Relaxed structures from a DFT study of the reaction La* + WF6(g) → [1 W in La's place, with 3 F adsorbed]* + LaF3(g) at a top La atom (originally bonded to 6 O) on bare hexagonal La2O3(0001)

They can include metastable forms and reference structures, such as a clean host or a free molecule. Learned potentials proposed many of the starting structures, and made any amorphous part.

A slab (F3La35O54W), relaxed in r2SCAN+rVV10 with the first 45 atoms held:
93
Lattice="11.7859 0 0 -5.893 10.2069 0 0 0 30" pbc="T T F"
O 1.963 1.134 6
O 5.891 1.134 6
O 9.82 1.134 6
O -0.001 4.536 6
O 3.927 4.536 6
O 7.856 4.536 6
O -1.966 7.938 6
O 1.963 7.938 6
O 5.891 7.938 6
La -0.001 2.267 6.603
La 3.928 2.267 6.603
La 7.856 2.267 6.603
La -1.965 5.67 6.603
La 1.963 5.67 6.603
La 5.892 5.67 6.603
La -3.93 9.072 6.603
La -0.001 9.072 6.603
La 3.928 9.072 6.603
O 3.926 0 8.106
O 7.855 0 8.106
O 11.784 0 8.106
O 1.962 3.402 8.106
O 5.891 3.402 8.106
O 9.819 3.402 8.106
O -0.002 6.805 8.106
O 3.926 6.805 8.106
O 7.855 6.805 8.106
La 1.96 1.131 9.585
La 5.888 1.131 9.585
La 9.817 1.131 9.585
La -0.005 4.533 9.585
La 3.924 4.533 9.585
La 7.853 4.533 9.585
La -1.969 7.936 9.585
La 1.96 7.936 9.585
La 5.888 7.936 9.585
O -0.004 2.265 10.241
O 3.924 2.265 10.241
O 7.853 2.265 10.241
O -1.968 5.668 10.241
O 1.96 5.668 10.241
O 5.889 5.668 10.241
O -3.933 9.07 10.241
O -0.004 9.07 10.241
O 3.924 9.07 10.241
O 1.953 7.957 11.918
O 5.847 1.122 12.005
O 9.896 1.125 11.997
O -0.089 4.555 12.026
O 7.886 4.586 12.034
O -1.914 7.869 11.986
O 1.962 1.173 12.17
O 3.949 4.542 12.242
O 5.835 7.874 12.162
La 3.848 9.098 12.649
La 3.978 2.236 12.749
La 7.872 2.227 12.673
La -0.031 2.31 12.738
La -2.025 5.678 12.726
La 1.895 5.696 12.678
La -3.87 9.026 12.715
La 0.033 9.093 12.699
La 5.968 5.62 12.77
O 7.876 0.125 14.02
O -3.799 7.023 14.14
O 6.261 3.232 14.151
O -1.878 9.726 14.212
O 9.751 3.227 14.263
O 3.236 7.037 14.329
O 0.563 7.099 14.342
O 5.759 10.065 14.296
O 1.552 3.9 14.372
O 3.768 2.229 15.166
O 5.71 5.756 15.44
La 5.808 8.026 15.549
La 9.673 1.038 15.644
W 1.919 7.722 15.618
La 7.728 4.363 15.731
La 5.87 1.206 15.804
La 3.756 4.447 15.778
La -2.06 8.047 15.834
La -0.023 4.329 15.986
La 1.946 1.088 16.065
O -1.964 5.662 16.082
O 3.385 8.773 16.198
O 0.616 8.874 16.219
O -0.169 2.063 16.372
O 7.901 2.175 16.438
O -4.139 8.952 16.447
O 1.895 6.267 16.654
F 5.517 3.418 17.003
F 4.084 0.161 17.078
F 2.131 3.378 17.19

A slab (F3La35O54W), relaxed in r2SCAN+rVV10 with the first 45 atoms held:
93
Lattice="11.7859 0 0 -5.893 10.2069 0 0 0 30" pbc="T T F"
O 1.963 1.134 6
O 5.891 1.134 6
O 9.82 1.134 6
O -0.001 4.536 6
O 3.927 4.536 6
O 7.856 4.536 6
O -1.966 7.938 6
O 1.963 7.938 6
O 5.891 7.938 6
La -0.001 2.267 6.603
La 3.928 2.267 6.603
La 7.856 2.267 6.603
La -1.965 5.67 6.603
La 1.963 5.67 6.603
La 5.892 5.67 6.603
La -3.93 9.072 6.603
La -0.001 9.072 6.603
La 3.928 9.072 6.603
O 3.926 0 8.106
O 7.855 0 8.106
O 11.784 0 8.106
O 1.962 3.402 8.106
O 5.891 3.402 8.106
O 9.819 3.402 8.106
O -0.002 6.805 8.106
O 3.926 6.805 8.106
O 7.855 6.805 8.106
La 1.96 1.131 9.585
La 5.888 1.131 9.585
La 9.817 1.131 9.585
La -0.005 4.533 9.585
La 3.924 4.533 9.585
La 7.853 4.533 9.585
La -1.969 7.936 9.585
La 1.96 7.936 9.585
La 5.888 7.936 9.585
O -0.004 2.265 10.241
O 3.924 2.265 10.241
O 7.853 2.265 10.241
O -1.968 5.668 10.241
O 1.96 5.668 10.241
O 5.889 5.668 10.241
O -3.933 9.07 10.241
O -0.004 9.07 10.241
O 3.924 9.07 10.241
O 1.953 7.958 11.918
O 5.847 1.122 12.005
O 9.896 1.125 11.997
O -0.089 4.555 12.026
O 7.886 4.586 12.033
O -1.914 7.869 11.986
O 1.961 1.173 12.171
O 3.949 4.542 12.243
O 5.835 7.873 12.162
La 3.848 9.098 12.649
La 3.978 2.236 12.749
La 7.873 2.227 12.673
La -0.032 2.311 12.738
La -2.025 5.678 12.726
La 1.895 5.697 12.679
La -3.871 9.025 12.715
La 0.033 9.093 12.699
La 5.968 5.62 12.769
O 7.876 0.127 14.022
O -3.798 7.022 14.139
O 6.262 3.232 14.152
O -1.879 9.726 14.212
O 9.749 3.227 14.263
O 3.236 7.039 14.329
O 0.563 7.099 14.342
O 5.756 10.062 14.295
O 1.553 3.903 14.373
O 3.768 2.229 15.166
O 5.709 5.757 15.44
La 9.673 1.039 15.644
W 1.919 7.723 15.619
La 5.807 8.026 15.551
La 7.729 4.364 15.732
La 5.871 1.207 15.805
La 3.756 4.448 15.778
La -2.059 8.047 15.834
La -0.022 4.33 15.987
La 1.947 1.088 16.066
O -1.963 5.662 16.082
O 3.383 8.774 16.201
O 0.615 8.874 16.22
O -0.168 2.063 16.37
O 7.902 2.176 16.44
O -4.139 8.952 16.446
O 1.895 6.267 16.654
F 5.517 3.418 17.003
F 4.085 0.162 17.079
F 2.131 3.378 17.191

A slab (F3La35O54W), relaxed in r2SCAN+rVV10 with the first 45 atoms held:
93
Lattice="11.7859 0 0 -5.893 10.2069 0 0 0 30" pbc="T T F"
O 1.963 1.134 6
O 5.891 1.134 6
O 9.82 1.134 6
O -0.001 4.536 6
O 3.927 4.536 6
O 7.856 4.536 6
O -1.966 7.938 6
O 1.963 7.938 6
O 5.891 7.938 6
La -0.001 2.267 6.603
La 3.928 2.267 6.603
La 7.856 2.267 6.603
La -1.965 5.67 6.603
La 1.963 5.67 6.603
La 5.892 5.67 6.603
La -3.93 9.072 6.603
La -0.001 9.072 6.603
La 3.928 9.072 6.603
O 3.926 0 8.106
O 7.855 0 8.106
O 11.784 0 8.106
O 1.962 3.402 8.106
O 5.891 3.402 8.106
O 9.819 3.402 8.106
O -0.002 6.805 8.106
O 3.926 6.805 8.106
O 7.855 6.805 8.106
La 1.96 1.131 9.585
La 5.888 1.131 9.585
La 9.817 1.131 9.585
La -0.005 4.533 9.585
La 3.924 4.533 9.585
La 7.853 4.533 9.585
La -1.969 7.936 9.585
La 1.96 7.936 9.585
La 5.888 7.936 9.585
O -0.004 2.265 10.241
O 3.924 2.265 10.241
O 7.853 2.265 10.241
O -1.968 5.668 10.241
O 1.96 5.668 10.241
O 5.889 5.668 10.241
O -3.933 9.07 10.241
O -0.004 9.07 10.241
O 3.924 9.07 10.241
O 1.948 7.992 11.931
O 5.807 1.12 12.03
O 7.805 4.591 11.969
O -1.912 7.879 11.974
O 9.898 1.124 12.065
O -0.017 4.541 12.112
O 3.998 4.544 12.129
O 5.856 7.859 12.072
O 1.954 1.166 12.308
La 7.852 2.267 12.665
La -2.051 5.623 12.678
La 1.973 5.723 12.671
La -3.88 8.983 12.742
La 0.001 9.093 12.68
La 3.896 9.073 12.659
La -0.045 2.315 12.766
La 3.97 2.283 12.823
La 5.955 5.645 12.779
O 7.864 0.221 14.145
O 9.444 3.507 14.09
O -3.664 6.875 14.146
O 6.141 3.177 14.193
O -1.855 9.7 14.19
O 3.138 7.235 14.33
O 5.781 9.729 14.333
O 2.092 4.073 14.392
O 0.471 6.882 14.47
O -0.064 2.284 15.284
O 3.842 2.008 15.507
O 5.677 5.822 15.472
La 9.743 0.994 15.654
La 6.071 1.216 15.719
La 7.848 4.419 15.702
W 1.907 7.719 15.686
La -1.953 7.876 15.691
La 0.169 4.549 15.791
La 1.774 1.027 15.948
La 3.879 4.306 15.942
La 5.833 8.093 15.921
O -1.875 5.576 16.234
O 0.502 8.84 16.193
O 8.05 2.197 16.428
O 3.259 8.78 16.364
O -3.848 8.935 16.458
O 1.951 6.257 16.715
F 11.481 0.147 17.148
F 5.719 3.378 17.098
F 1.843 3.287 17.16

A slab (F3La35O54W), relaxed in r2SCAN+rVV10 with the first 45 atoms held:
93
Lattice="11.7859 0 0 -5.893 10.2069 0 0 0 30" pbc="T T F"
O 1.963 1.134 6
O 5.891 1.134 6
O 9.82 1.134 6
O -0.001 4.536 6
O 3.927 4.536 6
O 7.856 4.536 6
O -1.966 7.938 6
O 1.963 7.938 6
O 5.891 7.938 6
La -0.001 2.267 6.603
La 3.928 2.267 6.603
La 7.856 2.267 6.603
La -1.965 5.67 6.603
La 1.963 5.67 6.603
La 5.892 5.67 6.603
La -3.93 9.072 6.603
La -0.001 9.072 6.603
La 3.928 9.072 6.603
O 3.926 0 8.106
O 7.855 0 8.106
O 11.784 0 8.106
O 1.962 3.402 8.106
O 5.891 3.402 8.106
O 9.819 3.402 8.106
O -0.002 6.805 8.106
O 3.926 6.805 8.106
O 7.855 6.805 8.106
La 1.96 1.131 9.585
La 5.888 1.131 9.585
La 9.817 1.131 9.585
La -0.005 4.533 9.585
La 3.924 4.533 9.585
La 7.853 4.533 9.585
La -1.969 7.936 9.585
La 1.96 7.936 9.585
La 5.888 7.936 9.585
O -0.004 2.265 10.241
O 3.924 2.265 10.241
O 7.853 2.265 10.241
O -1.968 5.668 10.241
O 1.96 5.668 10.241
O 5.889 5.668 10.241
O -3.933 9.07 10.241
O -0.004 9.07 10.241
O 3.924 9.07 10.241
O 7.854 4.537 11.914
O 1.959 7.954 11.928
O 5.832 1.16 12.023
O 9.866 1.161 12.017
O -0.017 4.524 12.126
O 3.942 4.53 12.113
O -1.952 7.908 12.086
O 5.875 7.914 12.097
O 1.96 1.12 12.517
La 7.848 2.275 12.683
La -2.061 5.615 12.685
La 5.984 5.619 12.686
La 1.963 5.725 12.653
La 0.054 9.105 12.657
La 3.864 9.107 12.656
La -0.088 2.285 12.844
La 4.003 2.297 12.845
La -3.926 8.932 12.862
O 7.865 6.581 13.967
O 9.555 3.427 14.116
O 6.131 3.454 14.112
O 7.846 0.177 14.172
O -1.437 9.846 14.325
O 5.34 9.873 14.325
O 1.981 4.173 14.436
O 0.599 7.077 14.46
O 3.33 7.098 14.456
O 0.004 2.274 15.495
O 3.929 2.253 15.501
La 7.854 4.538 15.615
O -3.941 8.998 15.64
La 5.979 1.021 15.743
La 9.728 1.047 15.736
W 1.963 7.726 15.716
La 0.15 4.532 15.846
La 3.8 4.516 15.848
La -1.79 8.1 15.838
La 5.691 8.114 15.836
La 1.96 1.09 16.143
O -1.831 5.748 16.102
O 5.761 5.765 16.102
O 7.844 2.287 16.423
O 0.61 8.816 16.377
O 3.299 8.831 16.38
O 1.971 6.269 16.749
F 1.969 3.43 17.232
F -1.835 10.184 17.188
F 5.745 10.203 17.184
